Relaxed structures: P3121 GeO2(10-10) on P63/mmc MoS2(0001)

2 cells of GeO2(10-10) on 6 of MoS2(0001), with [0001] along [1-100]; the film is strained by −2.7% and −3.4% in the plane and +2.8% along its normal. The learned potential PET-MAD placed the film on the substrate, for up to three pairs of terminations. DFT then relaxed up to 6 Å on each side of the interface, with the rest of the substrate held and the rest of the film rigid, and the same atoms of each slab alone.

The strained slab of P3121 GeO2(10-10) alone (30 Ge and 60 O atoms), relaxed in r2SCAN+rVV10:
90
Lattice="0 5.4989 0 -9.5243 0 0 0 0 35.84" pbc="T T F"
O -1.75 2.403 6.813
O -6.867 0.57 7.057
O -9.459 5.416 7.057
O -6.42 3.553 7.266
Ge -0.347 1.554 7.508
Ge -7.869 4.585 7.584
O -4.359 1.812 7.755
Ge -6.163 1.928 7.878
O -8.71 2.753 7.85
Ge -2.878 2.559 8.157
O -3.028 4.156 8.905
O -1.73 1.258 9.025
O -8.057 4.874 9.296
O -6.27 1.64 9.638
Ge -2.21 5.282 10.01
Ge -6.818 0.089 10.233
O -0.889 4.29 10.526
O -5.536 4.426 10.52
O -2.985 0.595 11.374
O -7.696 0.447 11.691
O -8.169 3.301 11.833
O -3.401 3.332 11.867
Ge -5.073 3.803 12.071
Ge -0.286 3.806 12.08
Ge -7.443 1.903 12.569
Ge -2.681 1.903 12.569
O -5.786 2.368 12.792
O -1.024 2.368 12.792
O -5.277 5.143 13.162
O -0.515 5.143 13.162
O -8.04 1.471 14.143
O -3.278 1.471 14.143
Ge -9.049 0.097 14.518
Ge -4.286 0.097 14.518
O -8.032 4.227 14.889
O -3.27 4.227 14.889
O -5.28 0.546 15.873
O -0.518 0.546 15.873
O -5.786 3.322 16.24
O -1.024 3.322 16.24
Ge -7.443 3.788 16.464
Ge -2.681 3.788 16.464
Ge -5.062 1.903 16.954
Ge -0.3 1.903 16.954
O -8.167 2.368 17.177
O -3.405 2.368 17.177
O -7.658 5.143 17.547
O -2.896 5.143 17.547
O -5.659 1.471 18.528
O -0.897 1.471 18.528
Ge -6.667 0.097 18.903
Ge -1.905 0.097 18.903
O -5.651 4.227 19.274
O -0.889 4.227 19.274
O -7.661 0.546 20.258
O -2.899 0.546 20.258
O -8.167 3.322 20.625
O -3.405 3.322 20.625
Ge -5.062 3.788 20.849
Ge -0.299 3.788 20.849
Ge -7.443 1.903 21.339
Ge -2.681 1.903 21.339
O -5.786 2.368 21.562
O -1.023 2.368 21.562
O -5.277 5.143 21.932
O -0.515 5.143 21.932
O -8.043 1.466 22.91
O -3.28 1.466 22.91
Ge -9.078 0.121 23.298
Ge -4.316 0.121 23.298
O -8.078 4.258 23.757
O -3.315 4.258 23.757
O -5.419 0.599 24.562
O -0.657 0.599 24.562
O -5.828 3.375 25.316
O -1.065 3.375 25.316
Ge -7.538 3.748 25.325
Ge -2.776 3.748 25.325
Ge -5.141 1.828 25.772
Ge -0.379 1.828 25.772
O -8.215 2.239 25.875
O -3.453 2.239 25.875
O -7.755 5.039 26.494
O -2.993 5.039 26.494
O -5.676 1.255 27.324
O -0.914 1.255 27.324
Ge -6.536 5.304 27.741
Ge -1.774 5.304 27.741
O -6.256 4.36 29.025
O -1.494 4.36 29.025

The interface (30 Ge, 24 Mo, 60 O and 48 S atoms), relaxed in r2SCAN+rVV10:
162
Lattice="0 5.4989 0 -9.5243 0 0 0 0 60.48" pbc="T T F"
S -7.938 0.918 7.918
S -4.763 0.918 7.918
S -1.589 0.918 7.918
S -6.351 3.667 7.918
S -3.176 3.667 7.918
S -0.001 3.667 7.918
Mo -6.352 1.833 9.473
Mo -3.177 1.833 9.473
Mo -0.002 1.833 9.473
Mo -7.939 4.583 9.473
Mo -4.764 4.583 9.473
Mo -1.59 4.583 9.473
S -7.939 0.918 11.029
S -4.764 0.918 11.029
S -1.589 0.918 11.029
S -6.352 3.668 11.029
S -3.177 3.668 11.029
S -0.002 3.668 11.029
S -6.349 1.833 14.079
S -3.175 1.833 14.079
S 0 1.833 14.079
S -7.937 4.582 14.079
S -4.762 4.582 14.079
S -1.587 4.582 14.079
Mo -7.937 0.916 15.634
Mo -4.762 0.916 15.634
Mo -1.587 0.916 15.634
Mo -6.349 3.666 15.634
Mo -3.175 3.666 15.634
Mo 0 3.666 15.634
S -6.349 1.833 17.19
S -3.175 1.833 17.19
S 0 1.833 17.19
S -7.937 4.582 17.19
S -4.762 4.582 17.19
S -1.587 4.582 17.19
S -7.937 0.916 20.28
S -4.762 0.916 20.28
S -1.587 0.916 20.28
S -6.349 3.666 20.28
S -3.175 3.666 20.28
S 0 3.666 20.28
Mo -6.349 1.833 21.836
Mo -3.175 1.833 21.836
Mo 0 1.833 21.836
Mo -7.937 4.582 21.836
Mo -4.762 4.582 21.836
Mo -1.587 4.582 21.836
S -7.937 0.916 23.391
S -4.762 0.916 23.391
S -1.587 0.916 23.391
S -6.349 3.666 23.391
S -3.175 3.666 23.391
S 0 3.666 23.391
S -6.359 0.014 26.458
S -3.19 0.012 26.46
S -0.014 0.015 26.453
S -7.947 2.762 26.455
S -4.774 2.763 26.461
S -1.603 2.765 26.455
Mo -6.363 1.848 28.013
Mo -3.187 1.843 28.012
Mo -0.012 1.848 28.005
Mo -7.952 4.595 28.004
Mo -4.773 4.593 28.016
Mo -1.6 4.6 28.009
S -6.369 0.012 29.55
S -1.599 2.768 29.548
S -3.186 0.011 29.576
S -0.008 0.019 29.562
S -7.954 2.767 29.569
S -4.771 2.758 29.571
O -6.375 1.424 32.301
O -1.614 1.395 32.307
O -1.06 4.149 32.337
O -5.798 4.179 32.324
Ge -5.686 2.7 33.245
Ge -1.786 5.449 33.246
Ge -6.539 5.472 33.236
Ge -0.938 2.671 33.263
O -8.176 5.008 33.604
O -3.42 5.003 33.64
O -8.833 2.334 33.747
O -4.067 2.332 33.744
Ge -8.117 3.608 34.697
Ge -3.358 3.591 34.719
O -5.907 0.421 34.819
O -1.131 0.414 34.815
O -6.452 3.113 34.803
O -1.695 3.094 34.823
O -4.018 4.149 36.212
O -8.768 4.156 36.198
Ge -5.062 0.07 36.281
Ge -0.295 0.069 36.283
O -8.843 1.471 36.626
O -4.077 1.468 36.624
O -6.133 5.214 37.615
O -1.371 5.214 37.615
O -6.639 2.439 37.982
O -1.877 2.439 37.982
Ge -8.296 1.973 38.206
Ge -3.534 1.973 38.206
Ge -5.916 3.858 38.696
Ge -1.153 3.858 38.696
O -9.02 3.393 38.919
O -4.258 3.393 38.919
O -8.511 0.618 39.289
O -3.749 0.618 39.289
O -6.513 4.29 40.27
O -1.75 4.29 40.27
Ge -7.521 0.165 40.645
Ge -2.759 0.165 40.645
O -6.505 1.534 41.016
O -1.742 1.534 41.016
O -8.514 5.214 42
O -3.752 5.214 42
O -9.02 2.439 42.367
O -4.258 2.439 42.367
Ge -5.915 1.973 42.591
Ge -1.153 1.973 42.591
Ge -8.297 3.858 43.081
Ge -3.534 3.858 43.081
O -6.639 3.393 43.304
O -1.877 3.393 43.304
O -6.13 0.618 43.674
O -1.368 0.618 43.674
O -8.893 4.29 44.655
O -4.131 4.29 44.655
Ge -5.14 0.165 45.03
Ge -0.378 0.165 45.03
O -8.886 1.534 45.401
O -4.124 1.534 45.401
O -6.133 5.214 46.385
O -1.371 5.214 46.385
O -6.639 2.439 46.752
O -1.877 2.439 46.752
Ge -8.296 1.973 46.976
Ge -3.534 1.973 46.976
Ge -5.91 3.875 47.473
Ge -1.148 3.875 47.473
O -9.014 3.392 47.689
O -4.252 3.392 47.689
O -8.611 0.624 48.053
O -3.848 0.624 48.053
O -6.414 4.478 49.021
O -1.652 4.478 49.021
Ge -7.682 0.108 49.458
Ge -2.92 0.108 49.458
O -7.177 1.679 50.144
O -2.415 1.679 50.144
O -8.728 4.526 50.425
O -3.966 4.526 50.425
Ge -8.216 3.148 51.308
Ge -3.454 3.148 51.308
O -9.444 1.94 51.365
O -4.682 1.94 51.365
Ge -6.26 1.29 51.728
Ge -1.498 1.29 51.728
O -6.463 5.141 51.976
O -1.7 5.141 51.976
O -7.103 2.645 52.572
O -2.341 2.645 52.572

The strained slab of P3121 GeO2(10-10) alone (30 Ge and 60 O atoms), relaxed in r2SCAN+rVV10:
90
Lattice="0 5.4989 0 -9.5243 0 0 0 0 33.6" pbc="T T F"
O -6.375 1.421 6.652
O -1.614 1.42 6.653
O -5.822 4.181 6.672
O -1.065 4.179 6.673
Ge -5.709 2.707 7.601
Ge -0.949 2.704 7.603
Ge -6.535 5.478 7.599
Ge -1.775 5.477 7.601
O -8.176 5.032 7.976
O -3.415 5.031 7.98
O -8.85 2.357 8.102
O -4.087 2.357 8.101
Ge -8.132 3.625 9.058
Ge -3.369 3.623 9.06
O -5.898 0.419 9.181
O -1.135 0.418 9.18
O -6.473 3.115 9.158
O -1.709 3.113 9.161
O -8.781 4.163 10.563
O -4.02 4.162 10.564
Ge -5.066 0.079 10.655
Ge -0.304 0.079 10.655
O -8.856 1.48 11.006
O -4.093 1.479 11.006
O -6.134 5.219 11.992
O -1.371 5.219 11.992
O -6.64 2.443 12.358
O -1.877 2.443 12.358
Ge -8.297 1.977 12.582
Ge -3.535 1.977 12.582
Ge -5.916 3.863 13.073
Ge -1.154 3.863 13.073
O -9.021 3.398 13.296
O -4.258 3.398 13.296
O -8.512 0.622 13.665
O -3.75 0.622 13.665
O -6.513 4.294 14.647
O -1.751 4.294 14.647
Ge -7.521 0.169 15.021
Ge -2.759 0.169 15.021
O -6.505 1.538 15.392
O -1.743 1.538 15.392
O -8.515 5.219 16.377
O -3.753 5.219 16.377
O -9.021 2.443 16.743
O -4.259 2.443 16.743
Ge -5.916 1.977 16.968
Ge -1.153 1.977 16.968
Ge -8.297 3.863 17.458
Ge -3.535 3.863 17.458
O -6.64 3.398 17.681
O -1.877 3.398 17.681
O -6.131 0.622 18.05
O -1.369 0.622 18.05
O -8.894 4.294 19.032
O -4.132 4.294 19.032
Ge -5.14 0.169 19.406
Ge -0.378 0.169 19.406
O -8.886 1.538 19.777
O -4.124 1.538 19.777
O -6.134 5.219 20.762
O -1.371 5.219 20.762
O -6.64 2.443 21.128
O -1.877 2.443 21.128
Ge -8.297 1.977 21.353
Ge -3.535 1.977 21.353
Ge -5.911 3.879 21.849
Ge -1.149 3.879 21.849
O -9.014 3.397 22.066
O -4.252 3.397 22.066
O -8.611 0.629 22.429
O -3.849 0.629 22.429
O -6.415 4.482 23.398
O -1.652 4.482 23.398
Ge -7.683 0.112 23.834
Ge -2.92 0.112 23.834
O -7.177 1.684 24.521
O -2.415 1.684 24.521
O -8.729 4.53 24.802
O -3.966 4.53 24.802
O -9.445 1.944 25.742
O -4.683 1.944 25.742
Ge -8.216 3.153 25.684
Ge -3.454 3.153 25.684
Ge -6.26 1.294 26.104
Ge -1.498 1.294 26.104
O -6.463 5.146 26.352
O -1.701 5.146 26.352
O -7.104 2.65 26.948
O -2.342 2.65 26.948
